Relaxed structures from a DFT study of an N vacancy near the interface of Si4O5N2 on Si(001)

They can include metastable forms and reference structures, such as a clean host or a free molecule. Learned potentials proposed many of the starting structures, and made any amorphous part.

A periodic cell (H6N21O54Si154, charge +1), relaxed in r2SCAN:
235
Lattice="11.5491 0 0 0 11.5491 0 -0.5436 -0.5228 28.8671" pbc="T T T"
O 10.905 7.183 0.14
O 3.274 11.349 0.339
O 0.378 11.364 0.29
Si 10.281 11.389 0.484
Si 9.345 3.863 0.577
O 5.214 6.05 0.568
Si 4.615 7.556 0.621
Si 2.218 3.54 0.676
Si 4.902 11.326 0.715
Si 5.225 3.289 0.894
Si 9.436 7.429 0.923
Si 2.308 7.594 0.994
Si 1.816 11.36 1.133
Si 9.551 1.783 1.786
O 5.555 8.105 1.828
Si 9.536 9.555 1.931
Si 5.489 5.274 2.039
Si 1.804 5.534 2.007
Si 5.467 1.487 2.229
Si 9.367 5.538 2.221
Si 1.817 1.828 2.255
Si 5.514 9.687 2.313
Si 1.81 9.418 2.369
Si 7.592 1.734 3.284
Si 11.327 1.864 3.41
Si 7.392 5.616 3.431
Si 11.403 5.585 3.411
Si 7.611 9.656 3.387
Si 3.652 5.581 3.498
Si 11.324 9.44 3.496
Si 3.66 1.751 3.679
Si 3.667 9.575 3.751
Si 7.493 3.662 4.748
Si 7.495 7.623 4.711
Si 7.59 -0.064 4.823
Si 11.358 3.722 4.845
Si 11.35 7.505 4.817
Si 11.348 11.443 4.77
Si 3.683 3.72 4.932
Si 3.688 7.524 4.88
Si 3.626 11.454 5.068
Si 9.402 7.542 6.142
Si 9.477 -0.103 6.2
Si 1.723 3.706 6.237
Si 5.634 3.685 6.222
Si 9.409 3.718 6.17
Si 1.727 7.544 6.193
Si 5.633 7.567 6.186
Si 5.654 11.433 6.22
Si 1.647 -0.11 6.255
Si 9.411 5.644 7.548
Si 1.699 9.484 7.542
Si 9.441 9.486 7.518
Si 1.71 1.795 7.605
Si 5.619 1.775 7.593
Si 9.452 1.804 7.571
Si 1.729 5.643 7.586
Si 5.642 5.64 7.556
Si 5.612 9.492 7.555
Si 3.669 1.764 8.916
Si 7.53 1.771 8.942
Si 3.689 5.647 8.915
Si 11.343 5.649 8.934
Si 3.642 9.508 8.873
Si 7.532 9.5 8.913
Si 11.351 9.495 8.912
Si 11.358 1.794 8.961
Si 7.524 5.645 8.953
Si 3.653 -0.155 10.286
Si -0.18 -0.148 10.313
Si 7.519 -0.147 10.321
Si -0.182 3.712 10.294
Si 3.68 3.69 10.255
Si 7.514 3.695 10.274
Si -0.181 7.6 10.282
Si 3.654 7.608 10.257
Si 7.525 7.596 10.286
Si 1.767 3.678 11.628
Si 5.592 3.7 11.628
Si 9.429 3.659 11.614
Si 9.455 7.62 11.634
Si 5.577 7.673 11.615
Si 1.756 -0.158 11.69
Si 5.561 -0.146 11.665
Si 9.451 -0.141 11.683
Si 1.742 7.573 11.659
Si 9.474 5.625 12.843
Si 5.532 5.708 12.854
Si 1.74 1.778 13.048
Si 5.561 1.775 13.017
Si 1.752 5.6 12.964
Si 9.437 1.778 13.05
Si 1.797 9.475 13.085
Si 5.611 9.536 13.116
Si 9.443 9.508 13.077
Si 7.513 5.784 14.047
Si -0.22 5.447 14.248
Si 3.688 5.689 14.316
Si -0.187 1.738 14.429
Si 7.481 1.742 14.382
Si 3.664 1.835 14.425
Si -0.162 9.43 14.404
Si 3.707 9.474 14.531
Si 7.555 9.634 14.521
Si 7.331 3.871 15.298
Si -0.136 7.367 15.531
Si 7.533 7.555 15.598
Si 3.604 3.819 15.749
Si -0.183 -0.206 15.788
Si 3.726 -0.073 15.802
Si -0.272 3.628 15.843
Si 3.727 7.49 15.884
Si 7.625 0.001 16.056
Si 9.06 3.864 16.775
Si 5.616 4.447 16.802
Si 9.485 7.068 16.791
Si 5.778 6.798 16.941
Si 1.674 6.884 16.93
Si 1.74 0.197 17.016
H 1.725 1.695 17.051
Si 1.699 4.381 17.07
Si 5.573 -0.016 17.286
Si 9.7 -0.005 17.459
N 9.267 5.424 17.473
O 8.296 2.755 17.797
O 1.333 7.832 18.241
O 5.33 10.117 18.151
N 5.651 1.341 18.445
O 6.032 3.956 18.353
N 9.796 7.633 18.423
O 9.566 10.25 18.433
O 10.242 1.142 18.54
O 6.307 6.945 18.501
Si 6.891 2.603 18.618
O 1.977 3.731 18.566
Si 9.717 6.022 18.99
Si 1.83 -0.041 19.349
Si 9.423 8.964 19.39
O 11.142 5.443 19.496
O 3.398 8.673 19.523
Si 4.399 9.951 19.491
N 3.544 -0.092 19.601
Si 1.795 8.381 19.68
Si 4.534 1.319 19.799
Si 7.184 7.117 19.845
N 7.81 8.731 19.91
Si 10.867 1.332 20.04
N 1.043 1.499 19.959
Si 1.927 3.046 20.036
O 7.383 2.336 20.132
N 1.181 9.998 20.056
N 8.527 6.009 20.217
N 3.483 2.526 20.585
O 1.365 7.115 20.7
O 5.397 9.729 20.738
O 7.567 -0.288 20.845
Si 0.472 5.707 20.834
O 10.366 9.032 20.767
O 10.611 0.006 20.928
O 10.139 2.506 20.905
H 6.227 6.933 20.922
O 1.347 4.303 21.001
Si 6.995 9.757 20.983
Si -0.104 10.199 21.179
Si 7.031 1.198 21.253
N 5.353 1.143 21.363
Si 9.034 5.681 21.816
H 2.873 0.527 22.098
Si 3.864 1.606 22.082
N 10.791 5.864 22.079
Si 9.261 2.656 22.278
O 8.662 4.164 22.27
O 7.967 1.684 22.481
O 7.2 9.141 22.481
O 0.532 10.34 22.683
O 8.186 6.671 22.844
O 5.468 6.949 22.845
Si 6.939 7.693 23.131
O 10.185 2.337 23.567
O 3.933 2.038 23.663
H 1.554 4.785 23.7
Si 11.09 6.002 23.755
Si 1.049 10.823 24.166
H 7.082 4.083 24.298
N 1.047 5.422 24.302
O 10.732 7.486 24.315
O 2.549 -0.11 24.384
Si 4.912 7.186 24.363
O 3.54 8.05 24.414
O 9.895 5.067 24.452
O 0.094 0.464 24.7
N 6.463 7.926 24.775
Si 3.569 1.043 24.939
Si 10.493 1.563 24.953
N 0.982 9.35 25.07
N 7.204 4.597 25.166
O 4.725 5.801 25.205
Si 8.68 5.297 25.413
Si 10.988 8.664 25.414
O 9.773 9.744 25.434
O 4.913 0.34 25.507
Si 2.39 8.463 25.532
O 9.222 0.778 25.573
O 10.938 2.719 26.001
Si 1.479 5.531 25.974
N 7.187 10.583 26.024
O 2.982 1.954 26.144
Si 5.786 4.985 26.134
Si 6.591 8.966 26.111
O 1.968 7.054 26.216
Si 8.868 10.879 26.223
O 2.587 4.476 26.458
O 3.151 9.419 26.576
Si 5.942 0.013 26.738
N 5.128 3.591 26.839
N 8.983 6.123 26.794
O 11.017 7.935 26.859
N 0.081 5.22 26.952
Si 3.43 3.234 27.067
Si 4.611 9.211 27.248
Si -0.342 3.574 27.344
O 6.378 5.962 27.277
O 7.537 8.321 27.29
O 6.607 1.343 27.361
Si 10.58 6.485 27.422
Si 7.681 6.784 27.779
O 9.202 10.891 27.812
Si 6.132 2.757 28.018
N 5.103 10.692 28.007
O 0.783 2.804 28.181
O 4.472 7.899 28.181
O 9.943 3.648 28.322
O 7.484 3.524 28.468
H 1.217 7.308 28.515
N 3.228 2.952 28.772

A periodic cell (H6N21O54Si154, net moment 1 μB), relaxed in r2SCAN:
235
Lattice="11.5491 0 0 0 11.5491 0 -0.5436 -0.5228 28.8671" pbc="T T T"
O 10.897 7.284 0.171
O 0.364 11.343 0.285
O 3.255 11.301 0.26
Si 10.268 11.397 0.484
Si 9.301 3.849 0.584
O 5.17 6.026 0.556
Si 4.598 7.544 0.568
Si 4.896 11.253 0.587
Si 2.196 3.555 0.65
Si 5.2 3.277 0.838
Si 9.454 7.422 1.014
Si 2.293 7.596 0.979
Si 1.818 11.344 1.095
Si 9.539 1.777 1.799
O 5.573 8.095 1.754
Si 5.475 5.251 2.015
Si 1.799 5.536 2.002
Si 9.529 9.565 1.954
Si 5.454 1.44 2.133
Si 1.823 1.818 2.218
Si 5.513 9.672 2.246
Si 9.381 5.505 2.252
Si 1.81 9.417 2.359
Si 7.56 1.714 3.254
Si 11.337 1.851 3.398
Si 7.38 5.607 3.416
Si 11.415 5.561 3.426
Si 7.589 9.655 3.376
Si 3.651 5.567 3.488
Si 11.328 9.446 3.498
Si 3.675 1.724 3.628
Si 3.681 9.561 3.718
Si 7.48 3.646 4.728
Si 7.483 7.615 4.699
Si 7.569 -0.069 4.813
Si 11.374 3.698 4.849
Si 11.349 7.499 4.81
Si 11.354 11.441 4.772
Si 3.688 3.692 4.904
Si 3.69 7.515 4.864
Si 3.632 11.44 5.041
Si 9.396 7.535 6.13
Si 9.468 -0.109 6.185
Si 1.738 3.684 6.231
Si 5.63 3.672 6.212
Si 9.405 3.701 6.152
Si 1.729 7.536 6.184
Si 5.628 7.558 6.183
Si 1.659 11.431 6.246
Si 5.646 11.426 6.218
Si 9.408 5.63 7.534
Si 1.701 9.476 7.535
Si 9.436 9.48 7.508
Si 1.719 1.78 7.606
Si 5.615 1.768 7.592
Si 9.447 1.794 7.563
Si 1.735 5.63 7.575
Si 5.637 5.628 7.55
Si 5.607 9.484 7.552
Si 3.671 1.756 8.923
Si 7.529 1.764 8.94
Si 3.688 5.636 8.916
Si 7.524 5.633 8.947
Si 11.344 5.636 8.923
Si 3.64 9.5 8.874
Si 7.53 9.493 8.91
Si 11.349 9.488 8.904
Si 11.358 1.783 8.954
Si -0.18 -0.156 10.312
Si 3.653 -0.163 10.289
Si 7.518 -0.154 10.321
Si -0.181 3.7 10.293
Si 3.676 3.682 10.264
Si 7.515 3.686 10.277
Si -0.181 7.59 10.274
Si 3.653 7.6 10.257
Si 7.524 7.587 10.281
Si 1.762 3.667 11.641
Si 5.591 3.692 11.634
Si 9.431 3.651 11.62
Si 9.456 7.613 11.632
Si 5.576 7.666 11.614
Si 1.757 -0.164 11.693
Si 5.56 -0.152 11.668
Si 9.45 -0.148 11.685
Si 1.74 7.566 11.66
Si 9.476 5.62 12.847
Si 5.532 5.703 12.856
Si 5.558 1.767 13.026
Si 1.75 5.596 12.972
Si 1.739 1.763 13.067
Si 9.438 1.768 13.061
Si 1.797 9.469 13.088
Si 5.61 9.53 13.117
Si 9.444 9.502 13.08
Si 7.512 5.783 14.05
Si -0.221 5.45 14.259
Si 3.69 5.684 14.322
Si 7.477 1.736 14.392
Si 3.667 1.823 14.446
Si -0.16 9.429 14.41
Si -0.191 1.717 14.452
Si 3.708 9.468 14.537
Si 7.552 9.632 14.523
Si 7.329 3.87 15.301
Si -0.134 7.374 15.543
Si 7.528 7.556 15.6
Si -0.192 -0.229 15.826
Si 3.728 -0.091 15.828
Si -0.267 3.625 15.845
Si 3.61 3.818 15.762
Si 3.731 7.484 15.89
Si 7.619 -0.006 16.067
Si 9.068 3.872 16.765
Si 5.624 4.453 16.818
Si 9.481 7.096 16.8
Si 1.677 6.895 16.945
Si 1.74 0.179 17.042
Si 5.783 6.807 16.963
H 1.723 1.678 17.057
Si 1.698 4.385 17.077
Si 5.577 -0.032 17.319
N 9.286 5.439 17.438
Si 9.675 -0.035 17.501
O 8.308 2.765 17.791
O 1.353 7.859 18.246
O 5.36 10.119 18.217
N 5.651 1.351 18.441
O 6.048 3.959 18.365
N 9.76 7.646 18.442
O 6.307 6.987 18.515
O 9.455 10.245 18.493
O 10.241 1.119 18.559
Si 6.907 2.601 18.621
O 1.972 3.722 18.563
Si 9.702 6.015 18.974
Si 1.839 -0.044 19.381
O 11.137 5.456 19.48
Si 9.378 8.947 19.457
N 3.557 -0.091 19.624
O 3.407 8.678 19.56
Si 4.42 9.95 19.556
Si 1.8 8.386 19.703
Si 4.54 1.33 19.803
Si 7.142 7.061 19.906
N 1.044 1.498 19.971
Si 1.922 3.05 20.043
Si 10.867 1.331 20.061
O 7.415 2.306 20.12
N 7.795 8.667 20.061
N 1.185 10.002 20.086
N 8.493 5.928 20.158
N 3.487 2.54 20.577
O 1.362 7.112 20.697
Si 0.451 5.713 20.838
O 10.37 9.039 20.793
O 5.395 9.714 20.822
O 7.557 -0.309 20.866
O 10.611 0.008 20.949
O 10.143 2.515 20.911
H 6.142 6.81 20.938
O 1.331 4.306 20.991
Si 6.993 9.741 21.109
Si -0.101 10.204 21.218
Si 7.048 1.188 21.26
N 5.367 1.17 21.357
Si 9.026 5.664 21.767
H 2.895 0.552 22.1
Si 3.881 1.635 22.084
N 10.763 5.884 22.056
Si 9.259 2.68 22.287
O 8.644 4.172 22.269
O 7.989 1.676 22.48
O 8.139 6.736 22.601
O 7.23 9.259 22.653
O 0.538 10.374 22.715
O 5.6 7.268 23.183
Si 7.154 7.787 23.328
O 10.192 2.418 23.572
O 3.958 2.078 23.653
Si 10.972 6.185 23.744
H 1.298 4.78 23.753
O 10.844 7.773 24.092
O 3.148 7.903 24.137
Si 1.037 10.897 24.198
N 0.861 5.473 24.347
O 2.54 -0.043 24.362
H 7.165 4.277 24.358
O 9.637 5.598 24.478
Si 4.644 7.329 24.497
O 0.077 0.548 24.691
Si 3.596 1.068 24.921
Si 10.48 1.649 24.962
N 7.616 7.722 24.982
N 7.139 4.887 25.163
N 0.961 9.484 25.174
O 4.588 5.877 25.258
Si 8.345 6.091 25.332
O 4.939 0.321 25.432
Si 2.301 8.456 25.444
Si 10.97 8.761 25.377
O 9.815 9.887 25.435
O 9.195 0.879 25.582
O 10.947 2.786 26.001
Si 1.37 5.572 25.996
N 7.233 10.534 26.008
O 3.019 1.967 26.135
Si 5.743 5.086 26.122
Si 6.872 8.829 26.15
O 1.885 7.096 26.236
Si 8.879 10.967 26.219
O 3.328 9.345 26.308
O 2.489 4.485 26.429
Si 5.947 -0.041 26.673
O 10.921 7.91 26.743
N 5.105 3.65 26.808
N 8.87 6.165 26.943
Si 3.406 3.287 27.03
N 0.015 5.267 27.022
Si 4.726 9.067 27.077
O 6.547 1.322 27.312
O 6.281 6.061 27.324
Si -0.396 3.625 27.358
Si 10.458 6.513 27.434
O 7.475 8.367 27.612
O 9.187 10.975 27.819
Si 6.096 2.759 27.95
N 5.108 10.585 27.89
Si 7.616 6.767 27.953
O 4.394 7.866 28.106
O 0.734 2.832 28.186
O 9.907 3.622 28.358
O 7.437 3.49 28.489
H 1.187 7.325 28.512
N 3.197 2.979 28.739

A periodic cell (H6N21O54Si154, charge +3), relaxed in r2SCAN:
235
Lattice="11.5491 0 0 0 11.5491 0 -0.5436 -0.5228 28.8671" pbc="T T T"
O 10.926 7.21 0.211
O 3.307 11.322 0.302
O 0.385 11.364 0.298
Si 9.305 3.833 0.55
O 5.171 5.974 0.592
Si 4.619 7.495 0.61
Si 4.949 11.177 0.552
Si 10.304 11.487 0.559
Si 2.207 3.539 0.653
Si 5.199 3.252 0.816
Si 9.477 7.446 1.024
Si 2.312 7.57 0.992
Si 1.852 11.346 1.097
O 5.603 8.048 1.789
Si 9.573 1.822 1.874
Si 5.478 5.201 2.045
Si 1.803 5.516 2.023
Si 9.553 9.591 1.963
Si 5.507 1.401 2.094
Si 1.849 1.814 2.244
Si 9.364 5.504 2.229
Si 5.538 9.627 2.263
Si 1.825 9.402 2.356
Si 7.576 1.707 3.271
Si 11.378 1.863 3.438
Si 11.405 5.55 3.414
Si 7.387 5.58 3.427
Si 7.612 9.645 3.388
Si 3.652 5.529 3.503
Si 11.349 9.459 3.502
Si 3.726 1.687 3.607
Si 3.689 9.537 3.719
Si 7.494 3.634 4.749
Si 7.5 7.598 4.703
Si 7.587 -0.081 4.826
Si 11.36 7.494 4.804
Si 11.374 11.437 4.799
Si 3.709 3.654 4.912
Si 11.388 3.712 4.876
Si 3.704 7.486 4.872
Si 3.656 11.413 5.046
Si 9.409 7.527 6.128
Si 1.76 3.672 6.236
Si 5.644 3.658 6.222
Si 9.419 3.69 6.165
Si 1.739 7.525 6.179
Si 5.642 7.546 6.182
Si 5.664 11.413 6.226
Si 9.48 11.433 6.197
Si 1.683 11.424 6.256
Si 9.423 5.623 7.534
Si 1.721 9.46 7.54
Si 9.448 9.468 7.51
Si 1.732 1.772 7.616
Si 5.624 1.757 7.601
Si 9.459 1.786 7.572
Si 1.752 5.62 7.575
Si 5.644 5.618 7.551
Si 5.62 9.469 7.555
Si 3.681 1.746 8.928
Si 7.54 1.751 8.941
Si 3.7 5.633 8.916
Si 7.536 5.628 8.94
Si 11.357 5.628 8.917
Si 3.658 9.489 8.878
Si 7.541 9.483 8.909
Si 11.359 9.48 8.899
Si 11.367 1.77 8.955
Si -0.17 -0.167 10.305
Si 3.66 -0.171 10.289
Si 7.526 -0.163 10.314
Si -0.171 3.692 10.283
Si 3.681 3.678 10.258
Si 7.522 3.681 10.265
Si -0.169 7.579 10.264
Si 3.663 7.588 10.257
Si 7.531 7.575 10.273
Si 9.439 3.641 11.608
Si 1.767 3.659 11.635
Si 5.599 3.684 11.623
Si 9.464 7.608 11.621
Si 5.588 7.658 11.613
Si 1.759 -0.172 11.689
Si 5.57 -0.162 11.664
Si 9.459 -0.158 11.672
Si 1.747 7.564 11.654
Si 9.481 5.613 12.828
Si 5.526 5.69 12.843
Si 5.56 1.764 13.012
Si 9.445 1.756 13.043
Si 1.752 5.592 12.952
Si 1.746 1.756 13.055
Si 1.803 9.463 13.08
Si 5.614 9.524 13.107
Si 9.448 9.496 13.066
Si 7.517 5.773 14.043
Si -0.217 5.442 14.252
Si 3.684 5.675 14.313
Si -0.188 1.712 14.443
Si 7.484 1.723 14.382
Si 3.67 1.813 14.443
Si -0.159 9.424 14.403
Si 3.711 9.468 14.529
Si 7.556 9.629 14.514
Si 7.316 3.857 15.28
Si -0.127 7.366 15.528
Si 7.519 7.552 15.579
Si 3.604 3.808 15.748
Si -0.181 -0.232 15.808
Si 3.733 -0.097 15.825
Si -0.263 3.62 15.83
Si 3.725 7.483 15.866
Si 7.615 -0.011 16.058
Si 9.055 3.858 16.762
Si 5.618 4.455 16.804
Si 9.475 7.081 16.779
Si 5.766 6.812 16.947
Si 1.678 6.89 16.941
Si 1.744 0.184 17.037
H 1.72 1.683 17.033
Si 1.7 4.38 17.082
Si 5.574 -0.035 17.336
N 9.264 5.428 17.418
Si 9.682 -0.033 17.482
O 8.294 2.76 17.784
O 1.37 7.857 18.236
O 5.357 10.121 18.234
O 6.04 3.968 18.345
N 5.642 1.356 18.444
N 9.747 7.639 18.411
O 10.239 1.117 18.54
O 6.256 6.997 18.503
O 9.464 10.239 18.456
Si 6.892 2.61 18.621
O 1.971 3.725 18.566
Si 9.661 6.017 18.961
Si 1.838 -0.042 19.377
Si 9.366 8.944 19.418
O 11.089 5.45 19.475
N 3.553 -0.093 19.632
O 3.409 8.675 19.589
Si 4.421 9.949 19.58
Si 1.8 8.383 19.7
Si 4.529 1.335 19.809
Si 7.095 7.096 19.889
Si 10.862 1.327 20.044
N 1.037 1.497 19.96
Si 1.905 3.054 20.049
N 7.777 8.688 20.012
O 7.393 2.343 20.127
N 8.439 5.958 20.136
N 1.174 10 20.062
N 3.468 2.537 20.591
O 1.326 7.114 20.687
O 7.559 -0.278 20.817
Si 0.41 5.72 20.825
O 10.348 9.031 20.76
O 5.408 9.723 20.845
O 10.611 0.009 20.946
O 10.131 2.519 20.874
H 6.092 6.889 20.939
O 1.287 4.309 20.987
Si 7.016 9.771 21.077
Si -0.119 10.188 21.179
Si 7.04 1.204 21.251
N 5.36 1.173 21.363
Si 8.956 5.677 21.742
N 10.702 5.919 22.041
H 2.889 0.522 22.101
Si 3.866 1.616 22.085
Si 9.24 2.703 22.235
O 8.593 4.176 22.211
O 8.004 1.668 22.47
O 7.982 6.673 22.592
O 7.358 9.296 22.613
O 0.511 10.293 22.692
Si 7.199 7.864 23.348
O 10.197 2.522 23.526
O 5.603 7.67 23.587
O 3.929 2.033 23.666
H 1.273 4.771 23.695
Si 10.936 6.149 23.727
O 10.744 7.724 24.188
Si 0.966 10.879 24.15
N 0.847 5.463 24.299
O 2.461 -0.077 24.389
H 7.009 4.389 24.355
O 3.195 8.215 24.407
O 9.63 5.482 24.451
O -0.022 0.527 24.571
Si 3.558 1.014 24.912
Si 10.516 1.731 24.878
Si 4.664 7.68 24.91
N 7.876 7.728 24.922
N 7.069 4.973 25.178
N 0.785 9.54 25.225
Si 8.389 6.033 25.322
O 4.873 0.176 25.384
O 9.215 0.992 25.536
O 4.602 6.148 25.496
Si 10.888 8.705 25.46
Si 2.136 8.548 25.611
O 9.516 9.725 25.73
Si 1.351 5.541 25.947
O 11.056 2.778 25.961
Si 7.846 8.986 26.025
N 7.283 10.606 26.008
O 3.066 1.926 26.157
Si 5.724 5.191 26.213
O 1.762 7.086 26.204
Si 8.839 -0.315 26.341
O 2.486 4.465 26.369
Si 5.875 -0.122 26.633
O 2.938 9.368 26.737
N 5.097 3.703 26.805
O 10.899 7.909 26.848
N 8.899 6.148 26.94
Si 3.408 3.287 27.008
N 0.024 5.23 27.011
Si 4.491 8.968 27.045
O 6.424 1.271 27.263
Si -0.372 3.591 27.346
O 6.335 6.07 27.45
Si 10.485 6.457 27.475
O 7.585 8.426 27.508
N 5.124 10.419 27.814
O 9.196 -0.307 27.9
Si 6.069 2.74 27.91
Si 7.674 6.816 27.948
O 4.446 7.796 28.148
O 0.73 2.798 28.206
O 9.897 3.57 28.301
O 7.448 3.391 28.443
H 1.227 7.276 28.511
N 3.195 2.98 28.728

A periodic cell (H6N21O54Si154, charge +3), relaxed in r2SCAN:
235
Lattice="11.5491 0 0 0 11.5491 0 -0.5436 -0.5228 28.8671" pbc="T T T"
O 10.932 7.291 0.179
O 0.369 11.341 0.268
O 3.284 11.302 0.283
Si 10.272 11.405 0.471
Si 2.193 3.55 0.629
Si 9.303 3.845 0.574
O 5.136 5.984 0.588
Si 4.597 7.507 0.593
Si 4.922 11.233 0.605
Si 5.195 3.267 0.821
Si 9.492 7.446 1.02
Si 2.292 7.588 0.982
Si 1.823 11.343 1.079
O 5.614 8.083 1.728
Si 9.553 1.779 1.804
Si 5.467 5.219 2.042
Si 1.796 5.524 2.008
Si 9.539 9.581 1.969
Si 5.479 1.436 2.126
Si 1.822 1.817 2.215
Si 9.368 5.512 2.243
Si 5.529 9.641 2.265
Si 1.808 9.411 2.357
Si 7.577 1.707 3.254
Si 11.345 1.846 3.399
Si 11.406 5.55 3.416
Si 7.381 5.599 3.422
Si 7.601 9.648 3.39
Si 3.639 5.537 3.498
Si 11.334 9.453 3.505
Si 3.683 1.701 3.61
Si 3.677 9.535 3.715
Si 7.487 3.639 4.732
Si 7.486 7.606 4.708
Si 7.577 -0.073 4.821
Si 11.353 7.491 4.808
Si 11.362 11.437 4.788
Si 3.689 3.664 4.91
Si 11.373 3.694 4.853
Si 3.69 7.49 4.872
Si 3.642 11.417 5.038
Si 9.4 7.53 6.127
Si 9.47 -0.112 6.191
Si 1.739 3.669 6.229
Si 5.634 3.66 6.208
Si 9.409 3.693 6.153
Si 1.729 7.527 6.182
Si 5.629 7.551 6.182
Si 1.669 11.424 6.249
Si 5.651 11.421 6.218
Si 5.634 5.617 7.545
Si 9.415 5.623 7.529
Si 1.711 9.464 7.538
Si 9.44 9.472 7.506
Si 1.723 1.772 7.611
Si 5.615 1.763 7.594
Si 9.451 1.79 7.566
Si 1.738 5.617 7.571
Si 5.609 9.477 7.551
Si 3.674 1.749 8.924
Si 7.531 1.755 8.935
Si 3.69 5.631 8.909
Si 7.526 5.629 8.934
Si 11.346 5.63 8.915
Si 3.649 9.494 8.874
Si 7.532 9.487 8.903
Si 11.35 9.483 8.896
Si 11.358 1.773 8.95
Si 3.656 7.589 10.25
Si -0.176 -0.164 10.302
Si 3.656 -0.168 10.286
Si 7.52 -0.16 10.309
Si -0.177 3.695 10.28
Si 3.675 3.68 10.255
Si 7.515 3.683 10.262
Si -0.176 7.581 10.26
Si 7.524 7.577 10.267
Si 9.432 3.643 11.605
Si 1.762 3.662 11.633
Si 5.593 3.687 11.622
Si 1.741 7.567 11.649
Si 9.457 7.61 11.616
Si 5.582 7.66 11.607
Si 1.754 -0.169 11.686
Si 5.566 -0.16 11.661
Si 9.452 -0.156 11.669
Si 9.478 5.616 12.824
Si 5.524 5.694 12.841
Si 5.558 1.766 13.01
Si 9.441 1.758 13.039
Si 1.751 5.596 12.95
Si 1.743 1.758 13.051
Si 1.8 9.464 13.077
Si 5.611 9.524 13.104
Si 9.445 9.497 13.062
Si 7.514 5.777 14.041
Si -0.221 5.446 14.247
Si 3.683 5.68 14.313
Si -0.191 1.712 14.44
Si 7.483 1.725 14.381
Si 3.667 1.815 14.44
Si -0.163 9.427 14.401
Si 3.709 9.467 14.527
Si 7.555 9.629 14.511
Si 7.316 3.861 15.277
Si -0.125 7.37 15.525
Si 7.522 7.553 15.582
Si 3.604 3.811 15.742
Si -0.184 -0.23 15.807
Si 3.73 -0.097 15.821
Si -0.262 3.621 15.822
Si 3.729 7.485 15.873
Si 7.618 -0.013 16.054
Si 9.059 3.861 16.755
Si 5.618 4.455 16.802
Si 9.482 7.083 16.782
Si 1.678 6.894 16.942
Si 1.742 0.178 17.038
H 1.716 1.677 17.036
Si 5.775 6.81 16.955
Si 1.7 4.381 17.075
Si 5.577 -0.037 17.324
N 9.28 5.428 17.416
Si 9.684 -0.031 17.489
O 8.296 2.761 17.772
O 1.36 7.858 18.238
O 5.361 10.116 18.219
O 6.041 3.963 18.341
N 5.647 1.351 18.432
N 9.76 7.636 18.416
O 10.237 1.128 18.539
O 6.281 6.981 18.51
O 9.476 10.236 18.46
Si 6.896 2.606 18.612
O 1.971 3.714 18.552
Si 9.691 6.01 18.959
Si 1.839 -0.048 19.38
Si 9.384 8.942 19.427
O 11.123 5.448 19.465
N 3.556 -0.098 19.62
O 3.411 8.671 19.572
Si 4.423 9.944 19.563
Si 1.802 8.382 19.7
Si 4.534 1.327 19.797
Si 7.13 7.073 19.892
Si 10.861 1.331 20.048
N 1.039 1.493 19.96
Si 1.917 3.044 20.036
N 7.795 8.674 20.02
O 7.4 2.337 20.115
N 8.476 5.934 20.139
N 1.181 9.997 20.078
N 3.481 2.535 20.572
O 1.351 7.107 20.688
O 7.559 -0.284 20.799
Si 0.443 5.706 20.821
O 10.364 9.027 20.77
O 5.41 9.71 20.826
O 10.595 0.001 20.92
O 10.138 2.513 20.902
H 6.141 6.848 20.948
O 1.319 4.3 20.979
Si 7.016 9.766 21.063
Si 7.042 1.199 21.238
Si -0.117 10.2 21.193
N 5.363 1.163 21.349
Si 9.015 5.65 21.74
N 10.747 5.88 22.039
H 2.893 0.543 22.095
Si 3.878 1.627 22.075
Si 9.245 2.677 22.269
O 8.624 4.169 22.251
O 7.985 1.664 22.465
O 8.116 6.711 22.595
O 7.329 9.301 22.611
O 0.503 10.372 22.7
O 5.64 7.482 23.347
Si 7.25 7.851 23.306
O 10.164 2.437 23.571
O 3.955 2.062 23.652
H 1.242 4.72 23.742
Si 10.965 6.172 23.722
O 10.81 7.754 24.098
Si 0.991 10.913 24.171
N 0.872 5.475 24.308
O 3.304 8.146 24.33
O 2.498 -0.046 24.358
H 7.136 4.298 24.4
O 9.646 5.562 24.478
Si 4.717 7.464 24.642
O 0.032 0.553 24.684
Si 3.564 1.055 24.903
Si 10.442 1.66 24.953
N 7.714 7.741 24.96
N 7.123 4.933 25.187
N 0.908 9.503 25.156
Si 8.38 6.082 25.334
O 4.879 0.253 25.429
Si 10.933 8.76 25.366
O 9.769 9.877 25.429
O 4.666 6.093 25.464
Si 2.231 8.527 25.536
O 9.154 0.885 25.581
O 10.903 2.788 26.007
Si 1.363 5.564 25.96
N 7.203 10.512 25.983
O 3.016 1.96 26.129
Si 6.955 8.814 26.07
Si 5.777 5.103 26.212
O 1.863 7.095 26.19
Si 8.861 10.975 26.212
O 2.508 4.499 26.393
O 3.138 9.395 26.545
Si 5.908 -0.071 26.647
N 5.101 3.649 26.793
O 10.929 7.936 26.753
N 8.881 6.218 26.949
Si 3.398 3.285 27.008
N 0.017 5.272 27.002
Si 4.583 9.046 27.144
O 6.492 1.283 27.298
Si -0.405 3.634 27.35
Si 10.482 6.531 27.438
O 6.329 5.96 27.475
O 7.295 8.348 27.586
O 9.155 10.957 27.816
Si 6.089 2.736 27.933
N 5.14 10.504 27.883
Si 7.633 6.777 27.986
O 4.411 7.773 28.088
O 0.737 2.838 28.163
O 9.926 3.667 28.385
O 7.458 3.419 28.451
H 1.224 7.306 28.496
N 3.195 2.974 28.725
